Relaxed crystal structures

LaMg6Ge2 (P4/mmm), relaxed in r2SCAN:
{"group": "P4/mmm", "cell": {"a": 4.376, "c": 10.541}, "sites": [["La", "1a", 0, 0, 0], ["Mg", "1b", 0, 0, 0.5], ["Mg", "1d", 0.5, 0.5, 0.5], ["Mg", "4i", 0, 0.5, 0.2781], ["Ge", "2h", 0.5, 0.5, 0.12]]}

LaMg6Ge2 (C2/m), relaxed in r2SCAN:
{"group": "C2/m", "cell": {"a": 9.109, "b": 4.399, "c": 10.193, "beta": 96.05}, "sites": [["La", "2a", 0, 0, 0], ["Ge", "4i", 0.3747, 0, 0.1832], ["Mg", "4i", 0.6945, 0, 0.2309], ["Mg", "4i", 0.0097, 0, 0.3476], ["Mg", "4i", 0.3334, 0, 0.4522]]}

Y4NiGe8 (Pmm2), relaxed in r2SCAN:
{"group": "Pmm2", "cell": {"a": 3.96, "b": 4.056, "c": 16.387}, "sites": [["Y", "1a", 0, 0, 0], ["Y", "1b", 0, 0.5, 0.4991], ["Y", "1c", 0.5, 0, 0.2126], ["Y", "1d", 0.5, 0.5, 0.7112], ["Ni", "1a", 0, 0, 0.791], ["Ge", "1a", 0, 0, 0.3596], ["Ge", "1a", 0, 0, 0.6497], ["Ge", "1b", 0, 0.5, 0.1579], ["Ge", "1b", 0, 0.5, 0.8651], ["Ge", "1c", 0.5, 0, 0.554], ["Ge", "1c", 0.5, 0, 0.8646], ["Ge", "1d", 0.5, 0.5, 0.0609], ["Ge", "1d", 0.5, 0.5, 0.3524]]}

GeNbTe6 (C2/m), relaxed in r2SCAN:
{"group": "C2/m", "cell": {"a": 14.667, "b": 3.896, "c": 18.111, "beta": 106.81}, "sites": [["Ge", "4i", 0.2204, 0, 0.4089], ["Nb", "4i", 0.2304, 0, 0.2615], ["Te", "4i", 0.0875, 0, 0.1143], ["Te", "4i", 0.1308, 0, 0.6507], ["Te", "4i", 0.1869, 0, 0.8178], ["Te", "4i", 0.3259, 0, 0.9762], ["Te", "4i", 0.3742, 0, 0.5398], ["Te", "4i", 0.4164, 0, 0.7445]]}

GeNbTe6 (Pm), relaxed in r2SCAN:
{"group": "Pm", "cell": {"a": 5.964, "b": 3.758, "c": 10.913, "beta": 103.34}, "sites": [["Nb", "1a", 0.288, 0, 0.666], ["Ge", "1b", 0.5819, 0.5, 0.3738], ["Te", "1a", 0.7334, 0, 0.5707], ["Te", "1a", 0.4321, 0, 0.1687], ["Te", "1a", 0.9624, 0, 0.1165], ["Te", "1b", 0.1833, 0.5, 0.4613], ["Te", "1b", 0.5865, 0.5, 0.8249], ["Te", "1b", 0.1115, 0.5, 0.8197]]}

WAlGe (P3212), relaxed in r2SCAN:
{"group": "P3_212", "cell": {"a": 4.817, "c": 6.675}, "sites": [["W", "3a", 0.163, 0.837, "2/3"], ["Al", "3a", 0.5006, 0.4994, "2/3"], ["Ge", "3a", 0.827, 0.173, "2/3"]]}

BaMg3Ge2 (C2/m), relaxed in r2SCAN:
{"group": "C2/m", "cell": {"a": 18.268, "b": 4.472, "c": 11.127, "beta": 103.4}, "sites": [["Ba", "2a", 0, 0, 0], ["Ba", "4i", 0.1543, 0, 0.7056], ["Mg", "2d", 0, 0.5, 0.5], ["Mg", "4i", 0.0449, 0, 0.3463], ["Mg", "4i", 0.2139, 0, 0.3923], ["Mg", "4i", 0.3218, 0, 0.0242], ["Mg", "4i", 0.3738, 0, 0.7848], ["Ge", "4i", 0.197, 0, 0.1336], ["Ge", "4i", 0.3545, 0, 0.5352], ["Ge", "4i", 0.4725, 0, 0.2194]]}

BaMg3Ge2 (C2/m), relaxed in r2SCAN:
{"group": "C2/m", "cell": {"a": 17.277, "b": 4.497, "c": 8.463, "beta": 114.9}, "sites": [["Ba", "4i", 0.8527, 0, 0.4347], ["Mg", "4i", 0.9568, 0, 0.1317], ["Mg", "4i", 0.5918, 0, 0.1699], ["Mg", "4i", 0.3203, 0, 0.0592], ["Ge", "4i", 0.4862, 0, 0.3322], ["Ge", "4i", 0.1932, 0, 0.1718]]}

BaMg3GeAs (C2/m), no spin, relaxed in r2SCAN:
{"group": "C2/m", "cell": {"a": 17.441, "b": 4.311, "c": 9.631, "beta": 119.7}, "sites": [["Ba", "4i", 0.8688, 0, 0.4108], ["Mg", "4i", 0.961, 0, 0.1087], ["Mg", "4i", 0.6047, 0, 0.1746], ["Mg", "4i", 0.3218, 0, 0.0487], ["As", "4i", 0.4956, 0, 0.298], ["Ge", "4i", 0.2043, 0, 0.1588]]}
